Relaxed point defects in SbITe2Mg4 (I-42m)

Each is one defect in a periodic cell, named by the atoms that it adds and removes. Nearby atoms may have rearranged, and its site needn't be the most stable one. Unless it was free, the lattice is the bulk crystal's, which may come from another functional.

One I vacancy (I5Mg24Sb6Te12, charge -1), relaxed in r2SCAN+rVV10:
47
Lattice="3.2283 -9.6849 -6.6015 3.2283 9.6849 -6.6015 9.6849 -3.2283 6.6015" pbc="T T T"
Te 6.426 3.157 -9.857
Te 6.515 -3.152 -9.842
Te 9.598 -0.028 -9.833
Mg 4.715 -4.645 -8.322
Mg 5.068 1.405 -7.961
Mg 7.843 -1.373 -7.932
I 6.472 -6.431 -6.603
Sb 9.622 -3.101 -6.647
Sb 3.318 3.131 -6.644
Sb 9.542 3.117 -6.595
I 6.445 6.434 -6.614
Sb 3.357 -3.115 -6.539
Mg 5.113 -1.364 -5.273
Mg 7.834 1.378 -5.254
Mg 4.727 -8.188 -4.899
Mg 14.683 -4.714 -4.905
Mg 8.231 -4.636 -4.887
Mg 11.181 -1.762 -4.851
Mg 4.666 4.697 -4.859
Te 6.418 -3.158 -3.369
Te 3.322 -0.047 -3.391
Te 9.609 0.019 -3.367
Te 6.472 3.159 -3.377
Te 9.699 -6.436 -3.296
Te 13.001 -3.19 -3.252
Te 9.664 6.45 -3.305
Mg 4.995 -4.982 -1.777
Mg 1.549 -1.489 -1.763
Mg 11.468 1.377 -1.763
Mg 7.833 4.996 -1.75
Mg 11.432 -11.423 -1.706
Mg 7.901 -7.93 -1.724
Mg 11.498 -4.974 -1.702
Mg 7.928 -1.496 -1.706
Mg 4.956 1.49 -1.724
I 9.736 -9.646 -0.006
I 9.641 -3.271 0.015
Sb 0.047 -0.012 -0.041
Sb 6.411 -0.018 0.016
I 9.69 3.224 -0.037
Mg 11.538 -7.906 1.727
Mg 7.837 -5.069 1.695
Mg 4.889 -1.483 1.734
Mg 11.469 -1.498 1.708
Mg 7.936 1.494 1.67
Te 9.686 -6.473 3.275
Te 9.701 0.021 3.284

One I vacancy (I5Mg24Sb6Te12, charge -2, atomic moments summing to 0.3 μB), relaxed in r2SCAN+rVV10:
47
Lattice="3.2283 -9.6849 -6.6015 3.2283 9.6849 -6.6015 9.6849 -3.2283 6.6015" pbc="T T T"
Te 6.507 -3.205 -9.945
Te 9.646 -0.018 -9.892
Te 6.42 3.206 -9.923
Mg 4.732 -4.591 -8.314
Mg 7.626 -1.177 -8.069
Mg 5.247 1.183 -8.098
Sb 9.452 -2.957 -6.711
Sb 3.454 2.955 -6.701
I 6.477 -6.416 -6.603
I 6.445 6.423 -6.614
Sb 3.499 -2.955 -6.516
Sb 9.432 2.957 -6.509
Mg 5.309 -1.189 -5.141
Mg 7.651 1.169 -5.134
Mg 4.732 -8.177 -4.898
Mg 14.645 -4.726 -4.911
Mg 8.243 -4.587 -4.883
Mg 11.101 -1.739 -4.903
Mg 4.671 4.605 -4.888
Te 12.918 -3.191 -3.351
Te 9.699 -6.414 -3.274
Te 6.422 -3.232 -3.276
Te 3.275 -0.044 -3.324
Te 9.661 0.016 -3.29
Te 6.488 3.203 -3.308
Te 9.662 6.444 -3.3
Mg 11.441 -11.406 -1.722
Mg 7.868 -7.922 -1.711
Mg 4.998 -5.079 -1.725
Mg 11.526 -4.943 -1.69
Mg 1.509 -1.487 -1.729
Mg 7.946 -1.512 -1.706
Mg 11.59 1.287 -1.736
Mg 4.96 1.495 -1.727
Mg 7.755 5.105 -1.709
I 9.679 3.228 -0.056
I 9.774 -9.595 -0.038
Sb 0.014 0.005 -0.022
Sb 6.442 -0.005 0.006
I 9.605 -3.318 0.064
Mg 11.633 -7.786 1.683
Mg 7.752 -5.161 1.713
Mg 4.92 -1.485 1.7
Mg 11.498 -1.503 1.7
Mg 7.941 1.52 1.677
Te 9.692 -6.485 3.273
Te 9.724 0.046 3.283

One Te vacancy (I6Mg24Sb6Te11, charge +2), relaxed in r2SCAN+rVV10:
47
Lattice="3.2283 -9.6849 -6.6015 3.2283 9.6849 -6.6015 9.6849 -3.2283 6.6015" pbc="T T T"
Te 6.458 -3.284 -9.905
Te 9.625 -0.012 -9.832
Mg 4.675 -4.759 -8.366
Mg 8.156 -1.827 -8.281
Mg 4.361 1.182 -7.854
I 6.536 -6.4 -6.672
I 12.824 -0.006 -6.692
Sb 3.312 3.297 -6.657
Sb 3.322 -3.206 -6.609
Sb 9.709 -3.224 -6.59
Sb 16.028 -3.162 -6.586
Sb 9.695 3.186 -6.59
I 6.493 -0.096 -6.49
I 6.365 6.562 -6.522
Mg 5.242 -8.57 -5.408
Mg 14.686 -4.802 -4.901
Mg 8.272 -4.719 -4.875
Mg 11.138 -1.719 -4.882
Mg 8.19 1.764 -4.854
Mg 4.658 -1.747 -4.762
Mg 4.764 4.672 -4.844
Te 12.904 -3.28 -3.379
Te 9.72 -6.497 -3.326
Te 6.5 -3.215 -3.316
Te 9.678 0.011 -3.296
Te 3.181 0.073 -3.308
Te 6.504 3.242 -3.259
Te 12.902 3.247 -3.261
Te 9.688 6.428 -3.275
Mg 11.434 -11.379 -1.791
Mg 7.914 -7.89 -1.79
Mg 11.442 -5.006 -1.735
Mg 7.982 -1.471 -1.684
Mg 1.407 -1.368 -1.731
Mg 5.016 1.474 -1.746
Mg 11.397 1.472 -1.719
Mg 7.989 4.956 -1.636
Mg 5.368 -4.373 -1.143
I 9.713 -3.244 -0.018
Sb 6.365 -0.092 -0.004
I 9.71 3.189 0
Mg 10.922 -7.547 1.203
Mg 11.439 -1.417 1.623
Mg 7.905 1.451 1.609
Mg 7.933 -4.964 1.725
Mg 4.963 -1.488 1.833
Te 9.667 0.013 3.214

One Te vacancy (I6Mg24Sb6Te11, charge -2), relaxed in r2SCAN+rVV10:
47
Lattice="3.2283 -9.6849 -6.6015 3.2283 9.6849 -6.6015 9.6849 -3.2283 6.6015" pbc="T T T"
Te 6.469 -3.171 -9.875
Mg 5.268 2.405 -8.356
Mg 8.222 -1.602 -8.293
Mg 4.725 -4.655 -8.249
I 6.481 -6.43 -6.67
Sb 9.68 -3.185 -6.596
I 6.459 -0.05 -6.486
I 6.466 6.481 -6.497
Mg 4.018 -7.7 -4.914
Mg 8.14 -4.691 -4.909
Mg 14.669 -4.62 -4.879
Mg 4.752 -1.843 -4.869
Mg 11.234 -1.72 -4.895
Mg 8.24 1.687 -4.927
Mg 4.665 4.754 -4.932
Te 6.204 -9.418 -3.412
Te 9.768 -6.369 -3.319
Te 3.251 -0.053 -3.277
Te 6.452 3.23 -3.345
Te 6.249 -3.52 -3.187
Te 13.139 -2.939 -3.235
Te 9.605 -0.107 -3.235
Mg 7.918 -7.899 -1.766
Mg 11.582 -4.798 -1.766
Mg 11.386 -11.463 -1.687
Mg 4.498 -5.629 -1.667
Mg 7.771 -1.653 -1.698
Mg 1.503 -1.637 -1.713
Mg 11.451 1.431 -1.729
Mg 4.971 1.51 -1.696
Mg 7.916 4.995 -1.729
I 9.605 -9.704 -0.152
Sb 0.043 -0.054 -0.068
Sb 6.526 -6.444 0.041
Sb 12.841 -6.412 0.003
I 9.688 -3.235 0.022
Sb 12.913 -0.054 -0.009
Sb 6.443 -0.004 0.023
I 9.687 3.253 -0.018
Mg 11.988 -8.487 1.655
Mg 11.451 -1.51 1.731
Mg 7.976 1.491 1.699
Mg 8.073 -5.084 1.781
Mg 4.815 -1.352 1.751
Te 9.897 -6.718 3.212
Te 6.433 -3.224 3.23
Te 9.705 0.004 3.335

One Te vacancy (I6Mg24Sb6Te11, charge +1, atomic moments summing to 0.2 μB), relaxed in r2SCAN+rVV10:
47
Lattice="3.2283 -9.6849 -6.6015 3.2283 9.6849 -6.6015 9.6849 -3.2283 6.6015" pbc="T T T"
Te 6.492 -3.305 -10.041
Mg 8.167 -1.742 -8.417
Mg 4.719 -4.57 -8.349
Mg 3.912 0.269 -7.44
I 6.435 -6.417 -6.7
Sb 9.745 -3.161 -6.729
Sb 3.342 -2.807 -6.727
Sb 3.429 2.898 -6.709
Sb 15.964 -3.181 -6.608
I 6.643 -0.049 -6.472
I 6.285 6.534 -6.393
Mg 8.263 -4.696 -5.057
Mg 11.22 -1.637 -5.05
Mg 4.379 -7.846 -5.041
Mg 14.576 -4.833 -4.964
Mg 8.26 1.962 -4.914
Mg 4.715 4.44 -4.866
Mg 4.873 -1.683 -4.731
Te 9.595 -6.645 -3.553
Te 12.784 -3.323 -3.463
Te 9.8 0.133 -3.433
Te 6.145 -9.399 -3.34
Te 6.547 -3.312 -3.323
Te 3.182 -0.008 -3.278
Te 6.468 3.122 -3.151
Mg 11.208 -5.076 -1.969
Mg 8.137 -1.462 -1.951
Mg 7.75 -7.736 -1.756
Mg 11.27 -11.384 -1.724
Mg 11.67 1.296 -1.738
Mg 8.03 4.921 -1.69
Mg 1.442 -1.43 -1.623
Mg 4.956 1.332 -1.636
Mg 5.846 -3.458 -0.58
I 9.647 -9.468 -0.117
Sb 6.354 -6.13 -0.065
I 9.714 -3.247 -0.095
Sb 6.379 -0.445 -0.064
I 9.716 3.008 -0.079
Mg 11.778 -7.924 1.54
Mg 7.915 1.218 1.559
Mg 11.424 -1.385 1.745
Mg 8.083 -5.153 1.791
Mg 4.708 -1.38 1.939
Te 6.431 -3.253 3.209
Te 9.954 -6.591 3.313
Te 9.656 0.037 3.362

One Te vacancy (I6Mg24Sb6Te11, charge -3, atomic moments summing to 0.2 μB), relaxed in r2SCAN+rVV10:
47
Lattice="3.2283 -9.6849 -6.6015 3.2283 9.6849 -6.6015 9.6849 -3.2283 6.6015" pbc="T T T"
Te 6.444 -3.19 -9.899
Mg 5.365 2.236 -8.536
Mg 8.192 -1.605 -8.317
Mg 4.712 -4.661 -8.229
I 6.477 -6.417 -6.673
Sb 3.366 3.112 -6.686
Sb 9.67 -3.19 -6.635
I 6.485 -0.093 -6.431
I 6.478 6.53 -6.437
Mg 8.243 1.731 -4.954
Mg 8.147 -4.696 -4.94
Mg 14.663 -4.593 -4.88
Mg 4.75 -1.848 -4.863
Mg 11.213 -1.716 -4.939
Mg 4.684 4.746 -4.95
Mg 2.512 -5.174 -4.652
Mg 3.76 -7.868 -4.591
Te 6.23 -9.443 -3.389
Te 9.715 -6.42 -3.328
Te 13.001 -3.044 -3.264
Te 3.246 -0.045 -3.27
Te 9.651 -0.039 -3.266
Te 6.457 3.232 -3.329
Te 6.352 -3.429 -3.204
Mg 4.392 -5.477 -1.86
Mg 11.512 -4.877 -1.764
Mg 11.409 -11.437 -1.659
Mg 7.877 -7.914 -1.713
Mg 1.495 -1.654 -1.705
Mg 7.839 -1.584 -1.722
Mg 11.518 1.419 -1.711
Mg 4.948 1.531 -1.672
Mg 7.941 5 -1.735
I 9.6 -9.685 -0.146
Sb 0.064 -0.043 -0.057
Sb 6.407 -6.353 -0.047
Sb 12.821 -6.43 0.028
I 9.683 -3.221 0.019
Sb 6.449 -0.001 0.013
I 9.7 3.223 -0.03
Mg 8.019 -5.112 1.738
Mg 11.507 -1.492 1.677
Mg 7.973 1.488 1.697
Mg 4.847 -1.339 1.788
Te 9.86 -6.684 3.201
Te 6.468 -3.214 3.246
Te 9.727 0.001 3.303

One Sb vacancy (I6Mg24Sb5Te12, charge +3), relaxed in r2SCAN+rVV10:
47
Lattice="3.2283 -9.6849 -6.6015 3.2283 9.6849 -6.6015 9.6849 -3.2283 6.6015" pbc="T T T"
Te 6.54 -3.249 -9.867
Te 9.748 -0.076 -9.876
Te 6.348 3.301 -9.905
Mg 8.155 -1.666 -8.212
Mg 4.75 1.694 -8.247
Mg 4.794 -4.653 -8.146
Sb 9.653 3.189 -6.667
I 6.488 -6.483 -6.556
Sb 9.628 -3.243 -6.617
Sb 3.241 -3.093 -6.593
I 6.478 0.046 -6.591
I 6.35 6.441 -6.578
Mg 11.071 -1.756 -4.929
Mg 4.779 -1.639 -4.909
Mg 8.224 1.747 -4.886
Mg 8.228 -4.664 -4.82
Mg 4.666 4.566 -4.841
Mg 14.123 -5.266 -4.41
Mg 5.251 -7.646 -4.333
Te 12.812 3.159 -3.39
Te 9.734 -6.458 -3.299
Te 6.394 -3.229 -3.287
Te 12.89 -3.148 -3.328
Te 9.656 -0.026 -3.309
Te 6.471 3.184 -3.274
Te 9.656 6.351 -3.342
Te 3.269 0.084 -3.241
Mg 10.915 -10.871 -2.339
Mg 1.987 -2.048 -2.26
Mg 8.013 -7.945 -1.681
Mg 4.926 -4.937 -1.66
Mg 11.375 -4.882 -1.676
Mg 7.925 -1.51 -1.716
Mg 11.441 1.361 -1.731
Mg 7.868 4.97 -1.694
Mg 5.097 1.445 -1.6
I 9.733 3.245 -0.069
I 9.727 -9.754 -0.037
I 9.665 -3.211 0.002
Sb 12.906 -0.062 -0.002
Sb 6.536 -0.068 0.096
Mg 7.946 -4.96 1.55
Mg 11.403 -7.911 1.556
Mg 4.939 -1.576 1.633
Mg 11.398 -1.539 1.66
Mg 8.009 1.548 1.658
Te 9.825 0.116 3.304

One Sb vacancy (I6Mg24Sb5Te12, charge -3), relaxed in r2SCAN+rVV10:
47
Lattice="3.2283 -9.6849 -6.6015 3.2283 9.6849 -6.6015 9.6849 -3.2283 6.6015" pbc="T T T"
Mg 5.838 -1.318 -11.828
Te 6.54 -3.341 -9.854
Mg 8.27 -1.713 -8.405
Mg 4.717 1.725 -8.424
Mg 4.747 -4.725 -8.25
I 6.478 -6.457 -6.591
Sb 3.229 -3.159 -6.6
Sb 9.69 -3.204 -6.621
I 6.446 -0.02 -6.603
Sb 3.235 3.121 -6.609
I 6.5 6.472 -6.462
Mg 3.927 -8.384 -5.256
Mg 8.15 -4.698 -4.952
Mg 11.284 -1.787 -4.929
Mg 8.229 1.689 -4.923
Mg 4.754 4.672 -4.944
Mg 4.576 -1.657 -4.762
Te 6.319 -9.565 -3.463
Te 13.144 -3.325 -3.531
Te 12.868 3.12 -3.36
Te 3.24 -6.353 -3.264
Te 9.671 -6.404 -3.314
Te 6.425 -3.203 -3.287
Te 9.708 -0.089 -3.306
Te 6.472 3.15 -3.299
Te 3.006 -0.066 -3.076
Mg 7.887 -7.987 -1.767
Mg 11.551 -4.906 -1.839
Mg 7.952 -1.513 -1.652
Mg 4.908 1.429 -1.687
Mg 11.419 1.458 -1.673
Mg 7.97 4.987 -1.742
Mg 4.905 -4.892 -1.6
I 9.65 -9.686 -0.057
I 9.668 3.215 -0.092
Sb 6.467 -6.446 -0.004
I 9.7 -3.25 0.015
Sb 6.428 -0.039 0.036
Mg 11.396 -7.994 1.619
Mg 7.94 1.58 1.609
Mg 7.877 -4.971 1.803
Mg 11.426 -1.48 1.815
Mg 5.01 -1.493 1.884
Te 9.669 0.147 3.241
Te 6.609 -3.15 3.489
Mg 10.278 -4.543 5.239
Mg 9.034 -1.901 5.223

One Sb vacancy (I6Mg24Sb5Te12, charge -2, atomic moments summing to 0.3 μB), relaxed in r2SCAN+rVV10:
47
Lattice="3.2283 -9.6849 -6.6015 3.2283 9.6849 -6.6015 9.6849 -3.2283 6.6015" pbc="T T T"
Te 6.536 -3.293 -9.897
Mg 8.258 -1.703 -8.39
Mg 4.73 1.715 -8.41
Mg 4.748 -4.681 -8.28
I 6.462 -6.424 -6.603
Sb 9.711 -3.199 -6.642
I 6.432 -0.032 -6.578
Sb 3.248 3.112 -6.598
Sb 9.677 3.235 -6.599
I 6.511 6.458 -6.453
Mg 4.04 -8.312 -5.339
Mg 15.389 -4.629 -5.315
Mg 8.154 -4.661 -4.959
Mg 11.3 -1.776 -4.956
Mg 8.225 1.668 -4.915
Mg 4.77 4.655 -4.923
Mg 4.523 -1.671 -4.732
Te 13.195 -3.321 -3.583
Te 6.282 -9.574 -3.511
Te 3.224 -6.385 -3.319
Te 9.667 -6.394 -3.335
Te 6.406 -3.196 -3.293
Te 9.729 -0.103 -3.31
Te 6.481 3.134 -3.273
Te 12.868 3.174 -3.313
Te 2.949 -0.067 -3.015
Mg 11.575 -4.914 -1.879
Mg 7.842 -7.945 -1.811
Mg 7.957 -1.52 -1.661
Mg 11.43 1.438 -1.672
Mg 8.003 4.958 -1.718
Mg 4.901 -4.924 -1.636
Mg 4.896 1.433 -1.649
Mg 12.129 -11.499 -1.281
Mg 0.722 -1.371 -1.273
I 9.65 -9.652 -0.074
Sb 12.904 -6.376 -0.009
I 9.713 -3.256 -0.014
Sb 6.434 -0.057 0.039
I 9.689 3.186 -0.049
Mg 11.375 -7.941 1.634
Mg 7.933 1.538 1.644
Mg 7.889 -4.961 1.778
Mg 11.418 -1.493 1.804
Mg 5.037 -1.506 1.894
Te 9.672 0.101 3.286
Te 6.667 -3.149 3.536

One Mg vacancy (I6Mg23Sb6Te12, charge -2), relaxed in r2SCAN+rVV10:
47
Lattice="3.2283 -9.6849 -6.6015 3.2283 9.6849 -6.6015 9.6849 -3.2283 6.6015" pbc="T T T"
Te 6.437 -3.219 -9.909
Mg 8.303 -1.72 -8.404
Mg 4.755 1.834 -8.382
Mg 4.755 -4.758 -8.263
I 6.456 -6.453 -6.651
Sb 9.67 -3.23 -6.594
I 6.452 -0.007 -6.603
I 12.918 0.001 -6.594
Sb 3.225 3.211 -6.598
I 6.462 6.454 -6.59
Sb 3.529 -9.386 -6.365
Mg 8.127 -4.789 -4.984
Mg 14.82 -4.562 -4.989
Mg 4.697 -1.74 -4.919
Mg 11.215 -1.744 -4.932
Mg 8.196 1.739 -4.946
Mg 4.713 4.751 -4.917
Te 6.367 -9.627 -3.414
Te 3.289 -6.553 -3.398
Te 9.654 -6.478 -3.313
Te 6.429 -3.262 -3.32
Te 12.931 -3.236 -3.314
Te 3.205 -0.032 -3.28
Te 9.686 -0.011 -3.317
Te 6.444 3.206 -3.312
Te 12.904 3.244 -3.284
Mg 7.872 -8.067 -1.76
Mg 4.853 -5.042 -1.754
Mg 11.433 -4.994 -1.744
Mg 7.918 -1.513 -1.731
Mg 11.418 1.491 -1.688
Mg 7.93 4.969 -1.706
Mg 11.544 -11.599 -1.593
Mg 1.316 -1.373 -1.593
Mg 4.901 1.516 -1.647
Sb 6.458 -6.463 -0.056
Sb 12.885 -6.474 -0.006
I 9.683 -3.236 -0.007
Sb 6.458 -0.018 -0.013
I 9.703 3.252 0.006
Mg 7.913 -5.007 1.692
Mg 11.431 -1.483 1.74
Mg 7.942 1.467 1.704
Mg 11.49 -7.984 1.793
Mg 4.943 -1.425 1.784
Te 6.48 -3.24 3.314
Te 9.659 -0.024 3.325

One Mg vacancy (I6Mg23Sb6Te12, charge -1, atomic moments summing to 0.4 μB), relaxed in r2SCAN+rVV10:
47
Lattice="3.2283 -9.6849 -6.6015 3.2283 9.6849 -6.6015 9.6849 -3.2283 6.6015" pbc="T T T"
Te 6.485 -3.252 -9.835
Mg 8.329 -1.696 -8.376
Mg 4.764 1.831 -8.355
Mg 4.771 -4.75 -8.197
I 6.411 -6.53 -6.631
Sb 16.122 -3.252 -6.585
Sb 9.669 -3.233 -6.582
I 6.469 -0.004 -6.61
Sb 3.246 3.228 -6.586
Mg 8.107 -4.802 -4.997
Mg 4.723 -1.743 -4.937
Mg 11.182 -1.738 -4.912
Mg 8.204 1.739 -4.944
Mg 4.734 4.741 -4.898
Mg 14.701 -4.665 -4.719
Te 6.284 -9.648 -3.522
Te 3.254 -6.645 -3.498
Te 9.63 -6.49 -3.329
Te 6.424 -3.276 -3.33
Te 3.286 0.023 -3.291
Te 9.698 0.018 -3.298
Te 6.501 3.254 -3.304
Te 12.864 -3.215 -3.233
Mg 7.776 -8.045 -1.853
Mg 4.877 -5.141 -1.852
Mg 11.365 -5.019 -1.706
Mg 7.919 -1.513 -1.75
Mg 11.438 1.509 -1.668
Mg 7.97 5.01 -1.684
Mg 11.439 -11.308 -1.643
Mg 1.615 -1.477 -1.641
Mg 4.978 1.57 -1.64
Sb 6.462 -6.46 -0.056
I 9.644 -9.649 -0.005
Sb 12.865 -6.467 0.014
I 3.285 -3.262 -0.011
I 9.677 -3.224 0.003
Sb 6.48 -0.02 -0.015
I 9.74 3.29 0.051
Mg 7.933 -4.982 1.684
Mg 11.44 -1.491 1.717
Mg 7.948 1.495 1.685
Mg 11.475 -7.958 1.82
Mg 4.979 -1.414 1.789
Te 6.528 -3.2 3.339
Te 9.715 0.039 3.307
Te 9.696 -6.391 3.36

One interstitial I atom (I7Mg24Sb6Te12, charge +1), loosely relaxed in r2SCAN+rVV10:
49
Lattice="3.2283 -9.6849 -6.6015 3.2283 9.6849 -6.6015 9.6849 -3.2283 6.6015" pbc="T T T"
Te 6.459 -3.238 -9.876
Mg 8.493 -2.014 -8.476
Mg 4.749 -4.736 -8.248
Sb 3.341 -3.062 -6.678
I 6.433 -6.481 -6.556
Sb 9.832 -3.535 -6.642
Sb 9.659 3.107 -6.551
I 6.472 6.424 -6.58
Sb 3.238 9.667 -6.607
I 5.043 1.412 -6.478
I 7.254 -0.84 -6.194
Mg 11.116 -1.758 -5.073
Mg 4.68 -8.231 -4.871
Mg 8.178 -4.769 -4.865
Mg 14.707 -4.692 -4.871
Mg 8.21 1.585 -4.859
Mg 4.812 -1.771 -4.818
Mg 4.831 4.807 -4.793
Te 3.208 -6.323 -3.423
Te 12.816 -3.213 -3.442
Te 6.494 -9.695 -3.326
Te 9.7 -6.473 -3.272
Te 6.501 3.171 -3.282
Te 6.454 -3.357 -3.18
Te 9.793 -0.099 -3.243
Te 3.249 -0.021 -3.245
Mg 13.915 -1.01 -2.32
Mg 11.439 1.59 -1.902
Mg 11.404 -11.46 -1.68
Mg 7.959 -7.962 -1.693
Mg 11.418 -4.92 -1.734
Mg 1.52 -1.507 -1.663
Mg 7.958 -1.548 -1.682
Mg 8.152 4.78 -1.743
Mg 4.947 -5.069 -1.611
Mg 4.96 1.507 -1.643
I 9.707 -9.681 -0.019
I 9.701 -3.246 0.024
Sb 6.504 0.001 -0.023
I 9.85 3.092 0.009
Sb 12.685 0.21 0.208
Mg 11.499 -7.815 1.51
Mg 7.92 -4.999 1.659
Mg 5.021 -1.47 1.679
Mg 7.933 1.473 1.725
Mg 11.282 -1.584 1.847
Te 9.771 -6.42 3.22
Te 6.484 -3.248 3.269
Te 9.648 0.021 3.38

One interstitial I atom (I7Mg24Sb6Te12, charge -1), relaxed in r2SCAN+rVV10:
49
Lattice="3.2283 -9.6849 -6.6015 3.2283 9.6849 -6.6015 9.6849 -3.2283 6.6015" pbc="T T T"
Te 9.667 0.013 -9.792
Te 6.487 3.221 -9.814
Te 6.775 -3.112 -9.577
Mg 4.52 -4.527 -8.766
Mg 8.42 -1.667 -7.899
Mg 4.807 1.977 -7.913
Sb 3.356 -3.234 -6.69
I 6.371 -6.455 -6.536
Sb 9.872 -3.462 -6.47
I 12.928 -0.036 -6.515
Sb 3.238 9.545 -6.509
I 6.546 0.091 -6.401
Sb 9.559 3.237 -6.365
Mg 4.558 5.001 -4.994
Mg 4.71 -8.212 -4.863
Mg 8.14 -4.815 -4.866
Mg 11.379 -1.943 -4.856
Mg 4.752 -1.73 -4.914
I 12.956 -6.448 -4.684
Mg 14.934 -4.51 -4.396
Mg 8.306 1.889 -4.374
Te 6.085 3.291 -3.478
Te 9.696 -0.327 -3.407
Te 6.449 -3.244 -3.258
Te 3.217 -0.015 -3.305
Te 9.436 -6.546 -3.088
Te 13.094 -2.974 -2.964
Mg 11.537 1.28 -2.072
Mg 7.682 5.089 -2.085
Mg 11.639 -5.184 -2.028
Mg 1.487 -1.528 -1.72
Mg 4.832 1.614 -1.668
I 9.593 3.16 -1.66
Mg 5.017 -4.986 -1.626
Mg 7.998 -1.589 -1.583
Mg 11.296 -11.62 -1.516
Mg 7.779 -7.967 -1.438
Sb 6.514 0.166 -0.112
I 9.677 -3.314 0.05
I 3.259 -3.16 -0.018
Sb 12.685 0.197 0.103
Mg 11.618 -7.982 1.606
Mg 4.954 -1.246 1.596
Mg 11.333 -1.553 1.693
Mg 7.916 -4.964 1.858
Mg 7.733 1.267 2.041
Te 9.877 -6.512 3.155
Te 6.358 -3.014 3.177
Te 9.591 -0.298 3.476

One interstitial Te atom (I6Mg24Sb6Te13, charge -2), relaxed in r2SCAN+rVV10:
49
Lattice="3.2283 -9.6849 -6.6015 3.2283 9.6849 -6.6015 9.6849 -3.2283 6.6015" pbc="T T T"
Te 6.462 -3.494 -9.874
Te 9.653 -0.037 -9.625
Mg 4.993 1.604 -8.378
Mg 4.508 -4.84 -8.311
Mg 8.133 -1.925 -8.222
Sb 3.482 2.936 -6.675
I 6.5 -6.267 -6.589
Sb 9.694 -3.418 -6.64
Sb 3.252 -3.18 -6.576
I 6.541 -0.143 -6.58
I 6.325 6.254 -6.619
I 13.037 -0.126 -6.527
Sb 3.716 -9.605 -6.391
Mg 11.323 -1.983 -5.047
Mg 8.335 1.599 -4.929
Mg 4.753 4.459 -4.896
Mg 5.073 -8.008 -4.768
Mg 15.038 -4.653 -4.762
Mg 8.154 -4.58 -4.754
Mg 4.635 -1.668 -4.779
Te 9.895 -0.199 -3.551
Te 2.984 0.195 -3.56
Te 3.379 -6.366 -3.29
Te 9.652 -6.441 -3.251
Te 13.072 -3.312 -3.296
Te 6.526 2.996 -3.305
Te 6.521 -2.968 -3.161
Mg 4.706 1.451 -1.802
Mg 7.928 4.877 -1.836
Mg 5.108 -4.852 -1.671
Mg 11.431 -4.93 -1.672
Mg 1.627 -1.397 -1.749
Mg 11.624 1.248 -1.747
Mg 8.068 -7.999 -1.555
Mg 8.085 -0.91 -1.433
I 10.274 4.591 -0.414
I 9.591 -3.228 -0.063
Sb 6.489 -6.469 0.01
Sb 5.862 -0.12 0.008
Te 9.494 1.151 -0.022
Mg 10.909 -0.916 1.342
Mg 11.466 -7.905 1.731
Mg 7.946 -4.952 1.713
Mg 4.543 -1.603 1.721
Mg 7.533 1.122 1.844
Te 6.327 -3.171 3.119
Te 9.72 -6.427 3.336
Te 9.36 -0.243 3.61
Mg 8.153 -2.3 5.151

One interstitial Te atom (I6Mg24Sb6Te13, charge -1, atomic moments summing to 0.5 μB), relaxed in r2SCAN+rVV10:
49
Lattice="3.2283 -9.6849 -6.6015 3.2283 9.6849 -6.6015 9.6849 -3.2283 6.6015" pbc="T T T"
Sb 6.702 -0.067 -13.008
Te 6.416 -3.329 -9.847
Te 9.699 -0.016 -9.756
Mg 4.744 1.735 -8.391
Mg 8.128 -1.787 -8.262
Mg 4.711 -4.743 -8.143
Sb 9.674 -3.31 -6.678
I 6.429 0.002 -6.66
Sb 3.332 3.216 -6.652
I 6.435 6.408 -6.61
I 6.521 -6.393 -6.51
Sb 3.302 -3.146 -6.52
I 12.971 -0.013 -6.548
Mg 11.198 -1.806 -5.047
Mg 8.176 1.755 -5.049
Mg 4.71 4.708 -4.897
Mg 4.873 -8.128 -4.813
Mg 8.264 -4.691 -4.842
Mg 14.732 -4.711 -4.828
Mg 4.74 -1.636 -4.818
Te 9.742 0.01 -3.634
Te 3.148 0.126 -3.37
Te 6.492 3.217 -3.356
Te 9.728 -6.523 -3.303
Te 3.293 -6.405 -3.303
Te 12.904 -3.234 -3.334
Te 6.556 -3.109 -3.287
Mg 4.881 1.599 -1.757
Mg 7.977 5.04 -1.848
Mg 11.484 -5.036 -1.713
Mg 5.036 -4.862 -1.741
Mg 1.531 -1.452 -1.729
Mg 8.094 -1.311 -1.677
Mg 11.328 1.505 -1.725
Mg 7.99 -7.929 -1.621
Mg 11.433 -11.662 -1.407
I 9.972 3.873 -0.311
I 9.72 -3.484 -0.068
Sb 6.134 -0.074 -0.068
Sb 6.462 -6.376 -0.034
Te 9.551 0.306 0.089
Mg 11.472 -7.898 1.711
Mg 7.991 -4.976 1.701
Mg 4.824 -1.541 1.743
Mg 11.212 -1.326 1.67
Mg 7.75 1.051 1.989
Te 6.531 -3.132 3.235
Te 9.717 -6.456 3.314
Te 9.628 -0.138 3.776
